Relaxed surfaces of Lu3Fe5O12 (Ia-3d)

Miller indices refer to the conventional cell with roughly a = 12.4 Å. A slab's termination, or an adsorbate's site, needn't be the most stable one. Unless it was free, the lattice is the bulk crystal's, which may come from another functional.

A (100) slab (40 Fe, 24 Lu and 96 O atoms, net moment 40 μB), relaxed in r2SCAN+U with the first 60 atoms held:
160
Lattice="12.2794 0 0 0 12.2794 0 0 0 27.5194" pbc="T T F"
O 11.557 1.858 11.908
O 0.722 4.282 11.908
O 6.862 7.998 11.908
O 5.417 10.422 11.908
Fe 0 0 12.225
Fe 6.14 0 12.225
Fe 3.07 1.535 12.225
Lu 9.21 1.535 12.225
Lu 3.07 4.605 12.225
Fe 9.21 4.605 12.225
Fe 0 6.14 12.225
Fe 6.14 6.14 12.225
Fe 3.07 7.675 12.225
Lu 9.21 7.675 12.225
Lu 3.07 10.744 12.225
Fe 9.21 10.744 12.225
O 6.862 1.858 12.541
O 5.417 4.282 12.541
O 11.557 7.998 12.541
O 0.722 10.422 12.541
O 4.282 0.317 12.947
O 7.998 5.823 12.947
O 1.858 6.456 12.947
O 10.422 11.963 12.947
O 2.348 2.753 13.437
O 9.932 3.386 13.437
O 3.792 8.893 13.437
O 8.487 9.526 13.437
Lu 0 3.07 13.76
Fe 6.14 3.07 13.76
Fe 0 9.21 13.76
Lu 6.14 9.21 13.76
O 0.317 0.722 14.083
O 11.963 5.417 14.083
O 5.823 6.862 14.083
O 6.456 11.557 14.083
O 8.893 1.212 14.572
O 3.386 4.928 14.572
O 9.526 7.352 14.572
O 2.753 11.067 14.572
O 4.928 2.348 14.978
O 7.352 3.792 14.978
O 1.212 8.487 14.978
O 11.067 9.932 14.978
Fe 1.535 0 15.295
Lu 4.605 0 15.295
Fe 7.675 0 15.295
Lu 10.744 0 15.295
Fe 3.07 3.07 15.295
Fe 9.21 3.07 15.295
Lu 1.535 6.14 15.295
Fe 4.605 6.14 15.295
Lu 7.675 6.14 15.295
Fe 10.744 6.14 15.295
Fe 3.07 9.21 15.295
Fe 9.21 9.21 15.295
O 11.067 2.348 15.611
O 1.212 3.792 15.611
O 7.352 8.487 15.611
O 4.928 9.932 15.611
Lu 0 3.07 7.889
Lu 6.14 9.21 7.889
O 12.058 0.905 7.974
O 0.221 5.235 7.974
O 6.361 7.045 7.974
O 5.919 11.375 7.974
O 3.296 1.219 8.541
O 8.983 4.921 8.541
O 2.843 7.358 8.541
O 9.436 11.061 8.541
O 7.419 2.204 8.858
O 4.861 3.935 8.858
O 11 8.344 8.858
O 1.279 10.075 8.858
Fe 10.756 0.018 9.029
Fe 1.523 6.122 9.029
Fe 7.663 6.157 9.029
Fe 4.617 12.262 9.029
Lu 7.661 0.04 9.262
Fe 3.266 3.049 9.273
Fe 9.014 3.091 9.273
Lu 4.619 6.1 9.261
Lu 10.758 6.179 9.262
Fe 2.874 9.189 9.273
Fe 9.406 9.23 9.273
Lu 1.521 12.24 9.261
O 1.303 2.62 9.423
O 10.977 3.52 9.423
O 4.837 8.76 9.423
O 7.443 9.659 9.423
O 9.564 1.196 9.889
O 2.715 4.943 9.888
O 8.855 7.336 9.889
O 3.424 11.083 9.888
O 5.769 0.678 10.358
O 6.51 5.461 10.357
O 0.371 6.818 10.358
O 11.909 11.6 10.357
Lu 6.139 3.071 10.48
Lu 0 9.21 10.48
Fe 0 3.069 10.722
Fe 6.139 9.209 10.722
O 3.844 2.75 11.066
O 8.435 3.39 11.066
O 2.295 8.889 11.066
O 9.984 9.53 11.066
O 1.836 0.354 11.476
O 10.444 5.786 11.477
O 4.304 6.494 11.476
O 7.975 11.926 11.477
O 2.807 1.165 15.989
O 9.479 4.961 16.002
O 3.333 7.305 15.989
O 8.94 11.1 16.002
O 6.414 0.726 16.473
O 5.843 5.348 16.453
O 12.005 6.866 16.473
O 0.297 11.487 16.453
Lu 6.062 3.07 16.841
Lu 0.078 9.209 16.841
Fe 12.264 3.088 16.905
Fe 6.155 9.228 16.905
O 8.5 2.723 17.132
O 9.919 8.863 17.132
O 3.817 3.363 17.151
O 2.323 9.502 17.151
O 10.48 0.393 17.731
O 7.939 6.533 17.731
O 0.749 1.729 17.86
O 5.39 7.869 17.86
O 11.424 4.343 17.974
O 1.784 5.801 17.968
O 6.995 10.483 17.974
O 4.355 11.941 17.968
Lu 9.223 4.678 18.238
Fe 6.022 6.107 18.228
Lu 9.196 10.817 18.238
Fe 0.117 12.246 18.228
Lu 2.903 1.486 18.309
Fe 12.172 6.121 18.26
Lu 3.237 7.626 18.309
Fe 6.247 12.26 18.26
Fe 9.238 1.587 18.447
Fe 9.181 7.727 18.447
Fe 3.1 4.48 18.596
Fe 3.04 10.62 18.596
O 5.868 1.873 18.841
O 6.876 4.408 18.766
O 0.272 8.013 18.841
O 11.543 10.548 18.766
O 8.063 0.282 19.033
O 4.344 5.814 19.034
O 10.356 6.422 19.033
O 1.796 11.954 19.034
O 2.787 3.065 19.645
O 3.353 9.204 19.645
Fe 7.075 2.879 19.745
Fe 11.344 9.018 19.745
O 8.947 2.985 19.756
O 9.472 9.124 19.756

A (110) slab (40 Fe, 24 Lu and 96 O atoms, net moment 40 μB), relaxed in r2SCAN+U with the first 84 atoms held:
160
Lattice="10.6343 0 0 -3.5448 10.0261 0 0 0 32.6057" pbc="T T F"
Fe 0 0 11.961
Fe 5.317 0 11.961
Fe -1.772 5.013 11.961
Fe 3.545 5.013 11.961
O 1.872 3.92 12.248
O -0.1 6.106 12.248
O 6.624 1.351 12.696
O 5.783 8.675 12.696
O 9.327 1.312 12.764
O 3.079 8.714 12.764
Lu 2.659 1.88 13.047
Fe 6.203 3.133 13.047
Fe 6.203 6.893 13.047
Lu -0.886 8.146 13.047
O 4.383 3.536 13.051
O 8.023 6.49 13.051
O 4.01 0.039 13.499
O -2.238 9.987 13.499
O -1.3 4.291 13.786
O 3.072 5.735 13.786
Lu 7.976 0 14.132
Fe -0.886 2.507 14.132
Lu 0.886 5.013 14.132
Fe 2.659 7.52 14.132
O 0.934 2.712 14.478
O 0.838 7.314 14.478
O 6.617 3.725 14.765
O 5.79 6.301 14.765
Fe 4.431 0.627 15.217
O 3.445 2.209 15.213
Lu 4.431 4.386 15.217
Lu 7.976 5.64 15.217
O -1.672 7.818 15.213
Fe -2.659 9.399 15.217
O 8.762 1.712 15.5
O 3.645 8.314 15.5
O 6.251 0.824 15.568
O 6.156 9.202 15.568
O 2.245 4.448 16.016
O -0.473 5.579 16.016
Fe 1.772 2.507 16.303
Fe 7.09 2.507 16.303
Fe 0 7.52 16.303
Fe 5.317 7.52 16.303
O 1.3 0.565 16.59
O 0.473 9.461 16.59
O 7.928 4.189 17.037
O 4.479 5.837 17.037
O 5.417 3.301 17.106
O 6.99 6.725 17.106
Lu 9.748 0.627 17.388
O 0.1 2.804 17.393
Fe -0.886 4.386 17.388
Fe 2.659 5.64 17.388
O 1.672 7.222 17.393
Lu 2.659 9.399 17.388
O 7.562 1.288 17.84
O 4.844 8.739 17.84
O 2.611 2.301 18.127
O -0.838 7.725 18.127
Lu 2.659 0 18.474
Fe 4.431 2.507 18.474
Lu 6.203 5.013 18.474
Fe -2.659 7.52 18.474
O 4.844 0.722 18.82
O -3.072 9.304 18.82
O -0.466 4.974 19.107
O 2.238 5.053 19.107
O 9.796 1.477 19.554
Fe 7.976 1.88 19.559
Lu 0.886 3.133 19.559
Lu 0.886 6.893 19.559
Fe 4.431 8.146 19.559
O 2.611 8.549 19.554
O 4.852 3.701 19.841
O 7.555 6.325 19.841
O 7.555 3.662 19.91
O 4.852 6.364 19.91
O 1.672 1.093 20.357
O 0.1 8.933 20.357
Fe 0 0 20.644
Fe 5.317 0 20.644
Fe -1.772 5.013 20.644
Fe 3.545 5.013 20.644
O 1.539 9.219 7.415
O 8.782 3.638 7.51
Fe 7.586 2.372 7.802
O 8.018 0.572 7.907
Fe 0.337 8.046 7.898
O 4.985 5.296 8.176
O 0.542 0.565 8.548
O 3.639 1.593 8.533
Fe 2.982 9.465 8.51
O -1.281 8.458 8.556
Fe 6.112 9.715 8.709
Lu -0.682 4.658 8.877
Lu 3.08 5.523 8.867
O 0.673 6.486 8.861
O 3.544 7.767 8.871
O 1.354 4.009 9.193
O 6.577 2.797 9.326
O 6.294 7.82 9.357
Lu 2.346 0.397 9.646
Fe -2.532 7.668 9.729
Fe 4.637 2.384 9.769
Lu 6.167 5.109 9.805
O 8.407 5.808 9.993
O 6.517 0.051 10.335
O 4.136 4.144 10.32
O 9.2 0.104 10.507
O -0.963 3.515 10.709
Fe 0.933 3.198 10.803
Fe 0.913 6.864 10.814
O 2.705 6.417 10.919
Lu 4.374 8.185 10.882
Lu 7.965 1.811 10.994
O 4.017 1.342 11.228
O 0.57 8.598 11.239
O -2.207 8.756 11.196
O 1.239 1.426 11.274
O 5.247 6.19 11.585
O 7.237 3.932 11.724
O 5.464 8.945 20.881
O 7.019 1.177 21.02
O -0.533 6.439 21.331
O 2.343 3.585 21.367
O -0.435 3.742 21.41
O 2.245 6.355 21.378
Lu 6.192 6.824 21.612
O 4.477 1.404 21.687
Lu 6.146 3.172 21.724
Fe 2.686 1.851 21.792
Fe -0.839 8.211 21.803
O -2.736 8.528 21.897
O 7.427 5.117 22.099
O 4.745 5.064 22.27
O 2.363 9.157 22.286
O 10.179 0.795 22.613
Lu 7.939 0.096 22.801
Fe 2.865 7.398 22.836
Fe -0.76 2.655 22.877
Lu 0.573 5.41 22.96
O 8.066 2.806 23.249
O 4.805 7.811 23.28
O -0.418 9.022 23.412
Lu 4.852 0.51 23.739
O 2.445 1.473 23.744
O 5.316 2.754 23.735
Lu -2.455 9.671 23.729
Fe 7.884 4.702 23.897
O 0.492 3.445 24.05
Fe 4.755 4.452 24.095
O -1.231 5.578 24.058
O 1.867 6.606 24.073
O 6.758 0.283 24.43
Fe 2.11 3.033 24.707
O 6.245 5.585 24.699
Fe 5.814 7.385 24.804
O 7.009 8.651 25.096
O 3.311 4.206 25.191

A (100) slab (40 Fe, 24 Lu and 96 O atoms, net moment 38.6 μB), relaxed in r2SCAN+U with the first 64 atoms held:
160
Lattice="12.2794 0 0 0 12.2794 0 0 0 27.1965" pbc="T T F"
O 8.893 1.212 11.502
O 3.386 4.928 11.502
O 9.526 7.352 11.502
O 2.753 11.067 11.502
O 4.928 2.348 11.908
O 7.352 3.792 11.908
O 1.212 8.487 11.908
O 11.067 9.932 11.908
Fe 1.535 0 12.225
Lu 4.605 0 12.225
Fe 7.675 0 12.225
Lu 10.744 0 12.225
Fe 3.07 3.07 12.225
Fe 9.21 3.07 12.225
Lu 1.535 6.14 12.225
Fe 4.605 6.14 12.225
Lu 7.675 6.14 12.225
Fe 10.744 6.14 12.225
Fe 3.07 9.21 12.225
Fe 9.21 9.21 12.225
O 11.067 2.348 12.541
O 1.212 3.792 12.541
O 7.352 8.487 12.541
O 4.928 9.932 12.541
O 2.753 1.212 12.947
O 9.526 4.928 12.947
O 3.386 7.352 12.947
O 8.893 11.067 12.947
O 6.456 0.722 13.437
O 5.823 5.417 13.437
O 11.963 6.862 13.437
O 0.317 11.557 13.437
Fe 0 3.07 13.76
Lu 6.14 3.07 13.76
Lu 0 9.21 13.76
Fe 6.14 9.21 13.76
O 8.487 2.753 14.083
O 3.792 3.386 14.083
O 9.932 8.893 14.083
O 2.348 9.526 14.083
O 10.422 0.317 14.572
O 1.858 5.823 14.572
O 7.998 6.456 14.572
O 4.282 11.963 14.572
O 0.722 1.858 14.978
O 11.557 4.282 14.978
O 5.417 7.998 14.978
O 6.862 10.422 14.978
Fe 0 0 15.295
Fe 6.14 0 15.295
Lu 3.07 1.535 15.295
Fe 9.21 1.535 15.295
Fe 3.07 4.605 15.295
Lu 9.21 4.605 15.295
Fe 0 6.14 15.295
Fe 6.14 6.14 15.295
Lu 3.07 7.675 15.295
Fe 9.21 7.675 15.295
Fe 3.07 10.744 15.295
Lu 9.21 10.744 15.295
O 5.417 1.858 15.611
O 6.862 4.282 15.611
O 0.722 7.998 15.611
O 11.557 10.422 15.611
Lu 6.14 3.07 7.847
Lu 0 9.21 7.847
Fe 0 3.07 7.886
Fe 6.14 9.21 7.886
O 3.963 2.86 7.955
O 8.317 3.28 7.955
O 2.177 9 7.955
O 10.102 9.419 7.955
O 11.27 1.596 8.289
O 1.009 4.544 8.289
O 7.149 7.735 8.289
O 5.13 10.684 8.289
O 1.801 0.374 8.479
O 10.478 5.766 8.479
O 4.339 6.514 8.479
O 7.941 11.905 8.479
Fe 3.075 1.607 9.047
Fe 9.205 4.532 9.047
Fe 3.065 7.747 9.047
Fe 9.214 10.672 9.047
Fe 12.238 0.173 9.199
Lu 9.073 1.479 9.231
Lu 3.207 4.661 9.231
Fe 0.041 5.967 9.199
Fe 6.181 6.312 9.199
Lu 9.346 7.619 9.231
Lu 2.933 10.8 9.231
Fe 6.098 12.107 9.199
O 6.63 1.683 9.258
O 5.649 4.456 9.258
O 11.789 7.823 9.258
O 0.49 10.596 9.258
O 4.226 0.319 9.837
O 8.054 5.821 9.837
O 1.914 6.459 9.837
O 10.365 11.961 9.837
O 2.271 2.833 10.27
O 10.009 3.307 10.27
O 3.869 8.972 10.27
O 8.41 9.447 10.27
Fe 6.14 3.07 10.689
Fe 0 9.21 10.689
Lu 0 3.07 10.851
Lu 6.14 9.21 10.851
O 0.295 0.799 10.989
O 11.984 5.341 10.989
O 5.845 6.938 10.989
O 6.435 11.481 10.989
O 8.035 0.261 15.969
O 4.244 5.878 15.969
O 10.384 6.401 15.969
O 1.896 12.018 15.969
O 9.981 2.786 16.4
O 2.298 3.353 16.4
O 8.438 8.926 16.4
O 3.842 9.493 16.4
Fe 6.14 3.07 16.919
Fe 0 9.21 16.919
Lu 0 3.07 17.009
Lu 6.14 9.21 17.009
O 11.967 0.724 17.108
O 0.312 5.416 17.108
O 6.452 6.863 17.108
O 5.827 11.556 17.108
O 3.532 1.282 17.758
O 7.576 2.36 17.831
O 4.703 3.78 17.831
O 8.747 4.858 17.758
O 2.608 7.422 17.758
O 10.843 8.499 17.831
O 1.437 9.92 17.831
O 9.672 10.998 17.758
Fe 3.015 3.084 18.215
Fe 9.264 3.056 18.215
Fe 3.125 9.223 18.215
Fe 9.155 9.196 18.215
Lu 7.756 0.054 18.267
Lu 4.524 6.086 18.267
Lu 10.663 6.194 18.267
Lu 1.616 12.225 18.267
Fe 10.895 0.051 18.525
Fe 1.384 6.089 18.525
Fe 7.524 6.191 18.525
Fe 4.756 12.229 18.525
O 1.427 2.357 18.597
O 10.852 3.782 18.597
O 4.712 8.497 18.597
O 7.567 9.922 18.597
O 9.553 1.322 18.879
O 2.726 4.818 18.879
O 8.866 7.462 18.879
O 3.413 10.957 18.879
O 6.131 0.396 19.534
O 6.148 5.744 19.534
O 0.008 6.536 19.534
O 12.271 11.883 19.534
